Relaxed structures: Tl2H2I3Br

In Tl2H2I3Br, every Tl atom was replaced by Na or In. Each began in the structure of Tl2H2I3Br, and the atoms and the lattice relaxed within its symmetry.

Tl2H2I3Br (Fmm2), relaxed in MS1 (VASP):
{"group": "Fmm2", "cell": {"a": 8.524, "b": 11.352, "c": 11.44}, "sites": [["Br", "4a", 0, 0, 0.3394], ["H", "4a", 0, 0, 0.0103], ["H", "4a", 0, 0, 0.4699], ["I", "4a", 0, 0, 0.673], ["I", "8c", 0, 0.1683, 0.012], ["Tl", "8b", 0.25, 0.25, 0.2417]]}

Na2H2I3Br (Fmm2), unstable to distortion according to a learned potential, relaxed in PBEsol (our DFT code):
{"group": "Fmm2", "cell": {"a": 7.76, "b": 10.73, "c": 10.48}, "sites": [["Br", "4a", 0, 0, 0.326], ["H", "4a", 0, 0, 0.0013], ["H", "4a", 0, 0, 0.4818], ["I", "4a", 0, 0, 0.6725], ["I", "8c", 0, 0.1773, 0.0049], ["Na", "8b", 0.25, 0.25, 0.2543]]}

Na2H2I3Br (Fmm2), unstable to distortion according to a learned potential, relaxed in MS1 (VASP):
{"group": "Fmm2", "cell": {"a": 8.018, "b": 10.945, "c": 10.836}, "sites": [["Br", "4a", 0, 0, 0.1676], ["H", "4a", 0, 0, 0.0281], ["H", "4a", 0, 0, 0.4927], ["I", "4a", 0, 0, 0.8206], ["I", "8c", 0, 0.1744, 0.4888], ["Na", "8b", 0.25, 0.25, 0.2567]]}

In2H2I3Br (Fmm2), relaxed in PBEsol (our DFT code):
{"group": "Fmm2", "cell": {"a": 7.794, "b": 11.045, "c": 11.041}, "sites": [["Br", "4a", 0, 0, 0.1655], ["H", "4a", 0, 0, 0.0208], ["H", "4a", 0, 0, 0.4931], ["I", "4a", 0, 0, 0.8338], ["I", "8c", 0, 0.1723, 0.4924], ["In", "8b", 0.25, 0.25, 0.251]]}

In2H2I3Br (Fmm2), relaxed in MS1 (VASP):
{"group": "Fmm2", "cell": {"a": 8.309, "b": 11.348, "c": 11.648}, "sites": [["Br", "4a", 0, 0, 0.8426], ["H", "4a", 0, 0, 0.5174], ["H", "4a", 0, 0, 0.9698], ["I", "4a", 0, 0, 0.1737], ["I", "8c", 0, 0.1683, 0.516], ["In", "8b", 0.25, 0.25, 0.2323]]}
